Relaxed crystal structures

Ag3TeSe3Cl (R3m), relaxed in r2SCAN+rVV10:
{"group": "R3m", "cell": {"a": 8.05, "c": 11.72}, "sites": [["Ag", "9b", 0.1417, 0.8583, 0], ["Te", "3a", 0, 0, 0.6676], ["Se", "9b", 0.1572, 0.8428, 0.7755], ["Cl", "3a", 0, 0, 0.3229]]}

AgCdTeI (R3m), relaxed in r2SCAN+rVV10:
{"group": "R3m", "cell": {"a": 4.601, "c": 22.726}, "sites": [["Cd", "3a", 0, 0, 0], ["I", "3a", 0, 0, 0.1286], ["Ag", "3a", 0, 0, 0.5106], ["Te", "3a", 0, 0, 0.6302]]}

AgCdTeI (Cc), relaxed in r2SCAN+rVV10:
{"group": "Cc", "cell": {"a": 9.186, "b": 9.176, "c": 8.002, "beta": 124.31}, "sites": [["Ag", "4a", 0.01, 0.1192, 0], ["Cd", "4a", 0.4803, 0.0969, 0.013], ["Te", "4a", 0.3656, 0.1387, 0.26], ["I", "4a", 0.865, 0.1368, 0.2524]]}

AgGaTeSe (Pna21), relaxed in r2SCAN+rVV10:
{"group": "Pna2_1", "cell": {"a": 7.375, "b": 8.556, "c": 6.926}, "sites": [["Ga", "4a", 0.0635, 0.1184, 0], ["Ag", "4a", 0.392, 0.135, 0.4867], ["Se", "4a", 0.059, 0.1145, 0.3523], ["Te", "4a", 0.4013, 0.1275, 0.883]]}

AgGaTeSe (Pna21), relaxed in r2SCAN+rVV10:
{"group": "Pna2_1", "cell": {"a": 7.105, "b": 8.652, "c": 7.083}, "sites": [["Ga", "4a", 0.0818, 0.1354, 0], ["Ag", "4a", 0.4226, 0.1136, 0.5281], ["Te", "4a", 0.0672, 0.1176, 0.37], ["Se", "4a", 0.4091, 0.1377, 0.898]]}
